Relaxed structures: P-3m1 SrMg2Sb2(10-11) on P42/mnm SnO2(101)

2 cells of SrMg2Sb2(10-11) on 3 of SnO2(101), with [1-210] along [010]; the film is strained by +0.8% and −2.6% in the plane and +0.5% along its normal. The learned potential PET-MAD placed the film on the substrate, for up to three pairs of terminations. DFT then relaxed up to 6 Å on each side of the interface, with the rest of the substrate held and the rest of the film rigid, and the same atoms of each slab alone.

The interface (28 Mg, 84 O, 28 Sb, 42 Sn and 14 Sr atoms), relaxed in r2SCAN+rVV10:
196
Lattice="4.7519 0 0 0 17.195 0 0 0 56" pbc="T T F"
O 0.876 0.989 6.844
O 1.494 3.852 6.843
O 0.876 6.72 6.844
O 1.494 9.583 6.843
O 0.876 12.452 6.844
O 1.494 15.315 6.843
Sn 2.195 2.227 7.716
Sn 0.182 5.092 7.717
Sn 2.195 7.959 7.716
Sn 0.182 10.824 7.717
Sn 2.195 13.69 7.716
Sn 0.182 16.555 7.717
O 3.286 0.513 8.415
O 3.84 3.379 8.417
O 3.286 6.245 8.415
O 3.84 9.11 8.417
O 3.286 11.977 8.415
O 3.84 14.842 8.417
O 1.455 2.027 9.598
O 0.92 4.892 9.599
O 1.455 7.759 9.598
O 0.92 10.623 9.599
O 1.455 13.49 9.598
O 0.92 16.355 9.599
Sn 2.407 0.357 10.323
Sn 4.72 3.222 10.324
Sn 2.407 6.088 10.323
Sn 4.72 8.953 10.324
Sn 2.407 11.82 10.323
Sn 4.72 14.685 10.324
O 3.825 1.568 11.144
O 3.3 4.433 11.142
O 3.825 7.3 11.144
O 3.3 10.165 11.142
O 3.825 13.031 11.144
O 3.3 15.896 11.142
O 1.452 0.232 12.172
O 0.923 3.098 12.172
O 1.452 5.964 12.172
O 0.923 8.829 12.172
O 1.452 11.695 12.172
O 0.923 14.561 12.172
Sn 0 1.436 12.984
Sn 2.376 4.302 12.984
Sn 0 7.168 12.984
Sn 2.376 10.034 12.984
Sn 0 12.899 12.984
Sn 2.376 15.765 12.984
O 3.3 2.64 13.796
O 3.828 5.506 13.796
O 3.3 8.372 13.796
O 3.828 11.238 13.796
O 3.3 14.104 13.796
O 3.828 16.97 13.796
O 0.923 1.306 14.829
O 1.452 4.172 14.829
O 0.923 7.037 14.829
O 1.452 9.903 14.829
O 0.923 12.769 14.829
O 1.452 15.635 14.829
Sn 2.376 2.51 15.641
Sn 0 5.376 15.641
Sn 2.376 8.242 15.641
Sn 0 11.107 15.641
Sn 2.376 13.973 15.641
Sn 0 16.839 15.641
O 3.3 0.848 16.453
O 3.828 3.714 16.453
O 3.3 6.58 16.453
O 3.828 9.446 16.453
O 3.3 12.312 16.453
O 3.828 15.178 16.453
O 1.452 2.38 17.486
O 0.923 5.246 17.486
O 1.452 8.111 17.486
O 0.923 10.977 17.486
O 1.452 13.843 17.486
O 0.923 16.709 17.486
Sn 2.376 0.718 18.298
Sn 0 3.584 18.298
Sn 2.376 6.45 18.298
Sn 0 9.316 18.298
Sn 2.376 12.181 18.298
Sn 0 15.047 18.298
O 3.828 1.922 19.11
O 3.3 4.788 19.11
O 3.828 7.654 19.11
O 3.3 10.52 19.11
O 3.828 13.386 19.11
O 3.3 16.251 19.11
O 0.92 3.454 20.131
O 1.435 6.336 20.147
O 1.456 12.051 20.131
O 0.941 14.933 20.147
O 1.483 0.577 20.166
O 0.892 9.174 20.167
Sn 0.004 1.765 20.895
Sn 2.337 4.697 20.949
Sn 2.372 10.363 20.895
Sn 0.038 13.295 20.95
Sn 4.737 7.491 21.005
Sn 2.391 16.089 21.005
O 3.268 2.989 21.623
O 3.86 11.586 21.623
O 3.84 0.122 21.74
O 3.288 8.719 21.739
O 3.787 5.846 21.844
O 3.341 14.444 21.845
O 0.771 1.728 22.803
O 1.346 4.469 22.794
O 1.605 10.325 22.803
O 1.03 13.067 22.794
O 0.915 7.368 22.883
O 1.461 15.965 22.883
Sn 2.398 2.763 23.387
Sn 4.729 11.361 23.387
Sn 2.413 8.591 23.604
Sn 4.715 17.188 23.604
Sn 4.63 5.602 23.763
Sn 2.498 14.199 23.763
O 3.035 1.13 24.317
O 4.093 9.728 24.316
O 3.526 3.988 24.48
O 3.382 7.067 24.492
O 3.603 12.585 24.481
O 3.746 15.665 24.492
Mg 4.473 8.265 25.648
Mg 2.655 16.862 25.648
Sb 0.404 0.891 26.582
Sb 1.972 9.489 26.582
Sr 2.83 3.216 26.676
Sr 4.297 11.814 26.676
Sb 0.343 5.573 26.833
Sb 2.032 14.171 26.834
Mg 2.591 6.921 27.703
Mg 4.536 15.518 27.703
Mg 0.094 1.233 29.36
Mg 2.275 9.83 29.36
Sb 2.459 2.639 30.057
Sb 4.662 11.237 30.057
Sr 0.064 4.966 30.269
Sr 2.307 13.564 30.269
Sb 2.373 7.281 30.598
Sb 4.749 15.878 30.598
Mg 2.372 0.096 31.391
Mg 4.748 8.693 31.391
Mg 2.375 3.051 32.874
Mg 4.751 11.648 32.874
Sb 4.75 4.462 33.665
Sb 2.374 13.059 33.665
Sr 2.373 6.789 33.949
Sr 4.75 15.387 33.949
Sb 2.373 0.523 34.234
Sb 4.749 9.12 34.234
Mg 4.748 1.935 35.027
Mg 2.372 10.533 35.027
Mg 4.751 4.89 36.51
Mg 2.375 13.488 36.51
Sb 2.374 6.302 37.301
Sb 4.75 14.899 37.301
Sr 2.373 0.031 37.585
Sr 4.75 8.629 37.585
Sb 4.749 2.362 37.87
Sb 2.373 10.96 37.87
Mg 2.372 3.775 38.663
Mg 4.748 12.372 38.663
Mg 2.375 6.73 40.146
Mg 4.751 15.327 40.146
Sb 4.75 8.141 40.937
Sb 2.374 16.738 40.937
Sr 4.75 1.871 41.221
Sr 2.373 10.468 41.221
Sb 2.373 4.202 41.506
Sb 4.749 12.799 41.506
Mg 4.748 5.614 42.299
Mg 2.372 14.212 42.299
Mg 4.751 8.569 43.782
Mg 2.375 17.167 43.782
Sb 4.75 1.383 44.573
Sb 2.374 9.98 44.573
Sr 2.375 3.696 44.865
Sr 4.751 12.293 44.865
Sb 4.75 6.049 45.148
Sb 2.374 14.646 45.148
Mg 2.376 7.472 45.945
Mg 0 16.069 45.945
Mg 0.005 1.895 47.38
Mg 2.381 10.492 47.38
Sb 2.379 3.254 48.248
Sb 0.003 11.851 48.248
Sr 0.004 5.532 48.442
Sr 2.38 14.129 48.442
Sb 2.382 7.875 48.81
Sb 0.006 16.473 48.81
Mg 2.381 0.678 49.178
Mg 0.005 9.275 49.178

The strained slab of P-3m1 SrMg2Sb2(10-11) alone (28 Mg, 28 Sb and 14 Sr atoms), relaxed in r2SCAN+rVV10:
70
Lattice="4.7519 0 0 0 17.195 0 0 0 38.4" pbc="T T F"
Mg 4.743 7.946 7.601
Mg 2.367 16.544 7.601
Sb 4.743 0.752 7.946
Sb 2.367 9.35 7.946
Sr 2.368 3.089 8.352
Sr 4.743 11.686 8.352
Sb 4.744 5.37 8.524
Sb 2.367 13.968 8.524
Mg 2.368 6.73 9.4
Mg 4.743 15.327 9.4
Mg 4.743 1.15 10.827
Mg 2.367 9.748 10.827
Sb 2.367 2.557 11.638
Sb 4.744 11.155 11.637
Sr 4.743 4.911 11.917
Sr 2.367 13.509 11.917
Sb 2.367 7.232 12.212
Sb 4.743 15.83 12.212
Mg 2.366 0.048 13.005
Mg 4.742 8.645 13.005
Mg 2.369 3.003 14.488
Mg 4.745 11.6 14.488
Sb 4.744 4.414 15.279
Sb 2.368 13.011 15.279
Sr 2.367 6.741 15.563
Sr 4.743 15.339 15.563
Sb 2.367 0.474 15.848
Sb 4.743 9.072 15.848
Mg 4.742 1.887 16.641
Mg 2.366 10.485 16.641
Mg 4.745 4.842 18.124
Mg 2.369 13.44 18.124
Sb 2.368 6.253 18.915
Sb 4.744 14.851 18.915
Sr 4.743 8.581 19.199
Sr 2.367 17.178 19.199
Sb 4.743 2.314 19.484
Sb 2.367 10.912 19.484
Mg 2.366 3.727 20.277
Mg 4.742 12.324 20.277
Mg 2.369 6.681 21.76
Mg 4.745 15.279 21.76
Sb 4.744 8.093 22.551
Sb 2.368 16.69 22.551
Sr 4.743 1.823 22.835
Sr 2.367 10.42 22.835
Sb 2.367 4.154 23.12
Sb 4.743 12.751 23.12
Mg 4.742 5.566 23.913
Mg 2.366 14.164 23.913
Mg 4.745 8.521 25.396
Mg 2.369 17.119 25.396
Sb 4.744 1.335 26.187
Sb 2.368 9.932 26.187
Sr 2.369 3.648 26.479
Sr 4.745 12.245 26.479
Sb 4.744 6.001 26.762
Sb 2.368 14.598 26.762
Mg 2.369 7.424 27.559
Mg 4.745 16.021 27.559
Mg 4.751 1.847 28.994
Mg 2.375 10.444 28.994
Sb 2.373 3.206 29.862
Sb 4.749 11.803 29.862
Sr 4.75 5.484 30.056
Sr 2.374 14.081 30.056
Sb 2.376 7.827 30.424
Sb 0 16.424 30.424
Mg 2.375 0.63 30.791
Mg 4.751 9.227 30.791
